Relaxed structures: P4/nmm LaOF(100) on P21/c LaTaO4(100)

2 cells of LaOF(100) on 1 of LaTaO4(100), with [001] along [010]; the film is strained by −3.9% and −4.1% in the plane and +3.9% along its normal. The learned potential PET-MAD placed the film on the substrate, for up to three pairs of terminations. DFT then relaxed up to 6 Å on each side of the interface, with the rest of the substrate held and the rest of the film rigid, and the same atoms of each slab alone.

The strained slab of P4/nmm LaOF(100) alone (18 F, 18 La and 18 O atoms), relaxed in r2SCAN+rVV10:
54
Lattice="5.5612 0 0 0 7.7989 0 0 0 30.24" pbc="T T F"
O 2.726 0.986 6.703
O 2.726 4.885 6.703
F 5.468 0.985 6.762
La 3.907 2.935 6.807
F 5.468 4.885 6.762
La 3.907 6.835 6.807
La 1.462 0.986 8.731
La 1.462 4.885 8.731
O 2.755 2.935 8.786
F 5.442 2.935 8.811
O 2.755 6.835 8.786
F 5.442 6.835 8.812
O 2.606 0.986 10.896
F 5.464 0.986 10.897
La 3.885 2.936 10.922
O 2.606 4.885 10.896
F 5.464 4.885 10.897
La 3.885 6.835 10.922
La 1.45 0.99 13.009
O 2.713 2.933 13.01
F 5.421 2.934 13.01
La 1.45 4.89 13.009
O 2.713 6.832 13.01
F 5.421 6.833 13.01
O 2.605 0.978 15.118
F 5.458 0.978 15.118
La 3.871 2.922 15.119
O 2.605 4.877 15.118
F 5.458 4.878 15.118
La 3.871 6.822 15.119
La 1.45 0.99 17.226
O 2.713 2.933 17.227
F 5.421 2.934 17.227
La 1.45 4.89 17.226
O 2.713 6.832 17.227
F 5.421 6.833 17.227
O 2.6 0.985 19.34
F 5.462 0.986 19.338
La 3.872 2.936 19.317
O 2.6 4.885 19.34
F 5.462 4.885 19.338
La 3.872 6.835 19.317
F 5.434 2.936 21.428
F 5.434 6.836 21.428
La 1.462 0.987 21.502
O 2.751 2.937 21.459
La 1.462 4.886 21.502
O 2.751 6.837 21.459
F 5.464 0.986 23.446
F 5.464 4.885 23.446
O 2.711 0.987 23.544
La 3.897 2.934 23.457
O 2.711 4.887 23.544
La 3.897 6.833 23.457
